Relaxed structures: P63/mmc GaSe(0001) on Pna21 MgGeN2(100)

8 cells of GaSe(0001) on 3 of MgGeN2(100), with [1-100] along [010]; the film is strained by +3.0% and +1.3% in the plane and −1.0% along its normal. The learned potential PET-MAD placed the film on the substrate, for up to three pairs of terminations. DFT then relaxed up to 6 Å on each side of the interface, with the rest of the substrate held and the rest of the film rigid, and the same atoms of each slab alone.

The interface (48 Ga, 42 Ge, 42 Mg, 84 N and 48 Se atoms), relaxed in r2SCAN+rVV10:
264
Lattice="0 6.5931 0 -15.4853 0 0 0 0 56" pbc="T T F"
N -14.993 5.69 7.607
N -9.832 5.69 7.607
N -4.67 5.69 7.607
Mg -13.004 5.778 7.702
Mg -7.842 5.778 7.702
Mg -2.68 5.778 7.702
N -14.796 2.592 7.901
N -9.634 2.592 7.901
N -4.472 2.592 7.901
Ge -13.063 2.523 8.129
Ge -7.901 2.523 8.129
Ge -2.739 2.523 8.129
Mg -10.327 0.777 8.546
Mg -5.166 0.777 8.546
Mg -0.004 0.777 8.546
N -12.194 4.041 8.463
N -7.032 4.041 8.463
N -1.87 4.041 8.463
Ge -15.469 4.23 8.49
Ge -10.307 4.23 8.49
Ge -5.145 4.23 8.49
N -12.405 0.938 8.694
N -7.243 0.938 8.694
N -2.082 0.938 8.694
N -15.011 4.229 10.359
N -9.85 4.229 10.359
N -4.688 4.229 10.359
Ge -12.958 0.809 10.534
Ge -7.796 0.809 10.534
Ge -2.635 0.809 10.534
Mg -12.905 4.145 10.488
Mg -7.743 4.145 10.488
Mg -2.581 4.145 10.488
N -14.8 0.701 10.569
N -9.638 0.701 10.569
N -4.476 0.701 10.569
N -12.203 5.895 11.243
N -7.042 5.895 11.243
N -1.88 5.895 11.243
Ge -10.341 5.75 11.3
Ge -5.18 5.75 11.3
Ge -0.018 5.75 11.3
N -12.422 2.346 11.44
N -7.26 2.346 11.44
N -2.099 2.346 11.44
Mg -10.324 2.481 11.354
Mg -5.163 2.481 11.354
Mg -0.001 2.481 11.354
N -14.997 5.648 13.096
N -9.835 5.648 13.096
N -4.673 5.648 13.096
Ge -12.945 2.467 13.241
Ge -7.783 2.467 13.241
Ge -2.621 2.467 13.241
Mg -12.905 5.781 13.179
Mg -7.743 5.781 13.179
Mg -2.581 5.781 13.179
N -14.804 2.59 13.316
N -9.642 2.59 13.316
N -4.48 2.59 13.316
N -12.223 4.004 13.976
N -7.061 4.004 13.976
N -1.899 4.004 13.976
Mg -10.324 0.812 14.113
Mg -5.162 0.812 14.113
Mg 0 0.812 14.113
Ge -10.364 4.126 14.051
Ge -5.202 4.126 14.051
Ge -0.04 4.126 14.051
N -12.416 0.945 14.196
N -7.254 0.945 14.196
N -2.093 0.945 14.196
N -14.997 4.242 15.841
N -9.835 4.242 15.841
N -4.673 4.242 15.841
Mg -12.905 4.109 15.924
Mg -7.743 4.109 15.924
Mg -2.581 4.109 15.924
Ge -12.945 0.83 15.986
Ge -7.783 0.83 15.986
Ge -2.621 0.83 15.986
N -14.804 0.707 16.061
N -9.642 0.707 16.061
N -4.48 0.707 16.061
N -12.223 5.886 16.721
N -7.061 5.886 16.721
N -1.899 5.886 16.721
Ge -10.364 5.763 16.796
Ge -5.202 5.763 16.796
Ge -0.04 5.763 16.796
N -12.416 2.351 16.941
N -7.254 2.351 16.941
N -2.093 2.351 16.941
Mg -10.324 2.484 16.858
Mg -5.162 2.484 16.858
Mg 0 2.484 16.858
N -14.997 5.648 18.587
N -9.835 5.648 18.587
N -4.673 5.648 18.587
Ge -12.945 2.467 18.732
Ge -7.783 2.467 18.732
Ge -2.621 2.467 18.732
Mg -12.905 5.781 18.67
Mg -7.743 5.781 18.67
Mg -2.581 5.781 18.67
N -14.804 2.59 18.807
N -9.642 2.59 18.807
N -4.48 2.59 18.807
N -12.223 4.004 19.466
N -7.061 4.004 19.466
N -1.899 4.004 19.466
Ge -10.364 4.126 19.542
Ge -5.202 4.126 19.542
Ge -0.04 4.126 19.542
Mg -10.324 0.812 19.604
Mg -5.162 0.812 19.604
Mg 0 0.812 19.604
N -12.416 0.945 19.686
N -7.254 0.945 19.686
N -2.093 0.945 19.686
N -9.842 4.242 21.342
N -4.681 4.247 21.341
N -15.002 4.25 21.343
Mg -12.902 4.112 21.429
Mg -7.745 4.115 21.43
Mg -2.584 4.114 21.43
N -14.788 0.702 21.541
N -9.631 0.696 21.542
N -4.468 0.701 21.541
Ge -12.925 0.84 21.483
Ge -7.769 0.839 21.483
Ge -2.606 0.843 21.482
N -12.224 5.889 22.211
N -7.059 5.89 22.212
N -1.901 5.893 22.21
Mg -10.323 2.448 22.316
Mg -5.181 2.451 22.297
Mg -0.007 2.454 22.297
Ge -10.38 5.779 22.255
Ge -5.215 5.785 22.256
Ge -0.057 5.788 22.255
N -12.423 2.362 22.413
N -7.282 2.363 22.417
N -2.102 2.364 22.411
N -9.807 5.65 24.074
N -14.992 5.672 24.09
N -4.648 5.658 24.085
Mg -12.918 5.809 24.227
Mg -7.731 5.814 24.236
Mg -2.574 5.819 24.23
Ge -12.884 2.367 24.273
Ge -7.719 2.361 24.287
Ge -2.568 2.373 24.273
N -14.771 2.557 24.299
N -4.452 2.553 24.287
N -9.612 2.533 24.351
Ge -10.459 4.072 24.689
Ge -5.303 4.072 24.672
Ge -0.143 4.076 24.672
N -12.205 4.006 24.852
N -7.045 3.999 24.864
N -1.885 4.006 24.856
Mg -10.415 0.776 25.127
Mg -5.21 0.812 25.128
Mg -0.086 0.837 25.129
N -12.421 0.897 25.161
N -7.213 0.902 25.169
N -2.1 0.914 25.178
Se -8.012 2.434 27.831
Se -13.825 5.675 27.827
Se -9.93 5.709 27.831
Se -11.836 2.416 27.867
Se -4.138 2.363 27.854
Se -0.224 2.35 27.874
Se -6.017 5.696 27.858
Se -2.186 5.67 27.851
Ga -11.886 0.208 28.945
Ga -7.977 0.236 28.927
Ga -2.186 3.472 28.95
Ga -0.258 0.138 29.004
Ga -4.093 0.166 29.006
Ga -13.782 3.478 28.979
Ga -9.918 3.473 29.014
Ga -6.067 3.472 28.974
Ga -11.865 0.175 31.396
Ga -7.99 0.18 31.387
Ga -4.117 0.184 31.428
Ga -0.248 0.18 31.428
Ga -13.795 3.478 31.411
Ga -9.925 3.494 31.429
Ga -6.059 3.479 31.408
Ga -2.185 3.464 31.396
Se -11.862 2.389 32.531
Se -7.991 2.389 32.531
Se -4.119 2.389 32.531
Se -0.248 2.389 32.531
Se -13.798 5.686 32.531
Se -9.926 5.686 32.531
Se -6.055 5.686 32.531
Se -2.184 5.686 32.531
Se -11.863 0.175 35.772
Se -7.992 0.175 35.772
Se -4.121 0.175 35.772
Se -0.249 0.175 35.772
Se -13.799 3.471 35.772
Se -9.928 3.471 35.772
Se -6.056 3.471 35.772
Se -2.185 3.471 35.772
Ga -11.864 2.382 36.898
Ga -7.992 2.382 36.898
Ga -4.121 2.382 36.898
Ga -0.25 2.382 36.898
Ga -13.799 5.679 36.898
Ga -9.928 5.679 36.898
Ga -6.057 5.679 36.898
Ga -2.185 5.679 36.898
Ga -11.864 2.381 39.335
Ga -7.993 2.381 39.335
Ga -4.121 2.381 39.335
Ga -0.25 2.381 39.335
Ga -13.8 5.678 39.335
Ga -9.928 5.678 39.335
Ga -6.057 5.678 39.335
Ga -2.186 5.678 39.335
Se -11.864 0.174 40.461
Se -7.993 0.174 40.461
Se -4.121 0.174 40.461
Se -0.25 0.174 40.461
Se -13.8 3.471 40.461
Se -9.928 3.471 40.461
Se -6.057 3.471 40.461
Se -2.186 3.471 40.461
Se -11.866 2.386 43.703
Se -7.994 2.386 43.703
Se -4.123 2.386 43.703
Se -0.252 2.386 43.703
Se -13.801 5.682 43.703
Se -9.93 5.682 43.703
Se -6.059 5.682 43.703
Se -2.187 5.682 43.703
Ga -11.865 0.179 44.83
Ga -7.993 0.179 44.83
Ga -4.122 0.179 44.83
Ga -0.251 0.179 44.83
Ga -13.8 3.475 44.83
Ga -9.929 3.475 44.83
Ga -6.058 3.475 44.83
Ga -2.186 3.475 44.83
Ga -11.868 0.175 47.274
Ga -7.997 0.175 47.274
Ga -4.126 0.175 47.274
Ga -0.254 0.175 47.274
Ga -13.804 3.472 47.274
Ga -9.933 3.472 47.274
Ga -6.061 3.472 47.274
Ga -2.19 3.472 47.274
Se -11.867 2.382 48.403
Se -7.996 2.382 48.403
Se -4.124 2.382 48.403
Se -0.253 2.382 48.403
Se -13.803 5.679 48.403
Se -9.931 5.679 48.403
Se -6.06 5.679 48.403
Se -2.189 5.679 48.403

The strained slab of P63/mmc GaSe(0001) alone (48 Ga and 48 Se atoms), relaxed in r2SCAN+rVV10:
96
Lattice="0 6.5931 0 -15.4853 0 0 0 0 33.6" pbc="T T F"
Se -11.861 2.382 6.516
Se -7.99 2.382 6.516
Se -4.119 2.382 6.516
Se -0.247 2.382 6.516
Se -13.797 5.679 6.516
Se -9.926 5.679 6.516
Se -6.054 5.679 6.516
Se -2.183 5.679 6.516
Ga -11.862 0.175 7.643
Ga -7.991 0.175 7.643
Ga -4.12 0.175 7.643
Ga -0.248 0.175 7.643
Ga -13.798 3.472 7.643
Ga -9.927 3.472 7.643
Ga -6.055 3.472 7.643
Ga -2.184 3.472 7.643
Ga -11.864 0.175 10.086
Ga -7.993 0.175 10.086
Ga -4.121 0.175 10.086
Ga -0.25 0.175 10.086
Ga -13.8 3.472 10.086
Ga -9.928 3.472 10.086
Ga -6.057 3.472 10.086
Ga -2.186 3.472 10.086
Se -11.864 2.383 11.212
Se -7.992 2.383 11.212
Se -4.121 2.383 11.212
Se -0.25 2.383 11.212
Se -13.799 5.68 11.212
Se -9.928 5.68 11.212
Se -6.057 5.68 11.212
Se -2.185 5.68 11.212
Se -11.865 0.169 14.454
Se -7.993 0.169 14.454
Se -4.122 0.169 14.454
Se -0.251 0.169 14.454
Se -13.8 3.466 14.454
Se -9.929 3.466 14.454
Se -6.058 3.466 14.454
Se -2.186 3.466 14.454
Ga -11.865 2.376 15.58
Ga -7.994 2.376 15.58
Ga -4.123 2.376 15.58
Ga -0.251 2.376 15.58
Ga -13.801 5.673 15.58
Ga -9.93 5.673 15.58
Ga -6.058 5.673 15.58
Ga -2.187 5.673 15.58
Ga -11.866 2.376 18.017
Ga -7.994 2.376 18.017
Ga -4.123 2.376 18.017
Ga -0.252 2.376 18.017
Ga -13.801 5.672 18.017
Ga -9.93 5.672 18.017
Ga -6.059 5.672 18.017
Ga -2.187 5.672 18.017
Se -11.866 0.168 19.143
Se -7.994 0.168 19.143
Se -4.123 0.168 19.143
Se -0.252 0.168 19.143
Se -13.801 3.465 19.143
Se -9.93 3.465 19.143
Se -6.058 3.465 19.143
Se -2.187 3.465 19.143
Se -11.867 2.38 22.385
Se -7.996 2.38 22.385
Se -4.125 2.38 22.385
Se -0.253 2.38 22.385
Se -13.803 5.677 22.385
Se -9.932 5.677 22.385
Se -6.06 5.677 22.385
Se -2.189 5.677 22.385
Ga -11.866 0.173 23.511
Ga -7.995 0.173 23.511
Ga -4.124 0.173 23.511
Ga -0.252 0.173 23.511
Ga -13.802 3.47 23.511
Ga -9.931 3.47 23.511
Ga -6.059 3.47 23.511
Ga -2.188 3.47 23.511
Ga -11.87 0.17 25.956
Ga -7.998 0.17 25.956
Ga -4.127 0.17 25.956
Ga -0.256 0.17 25.956
Ga -13.805 3.466 25.956
Ga -9.934 3.466 25.956
Ga -6.063 3.466 25.956
Ga -2.192 3.466 25.956
Se -11.869 2.376 27.084
Se -7.997 2.376 27.084
Se -4.126 2.376 27.084
Se -0.255 2.376 27.084
Se -13.804 5.673 27.084
Se -9.933 5.673 27.084
Se -6.062 5.673 27.084
Se -2.19 5.673 27.084
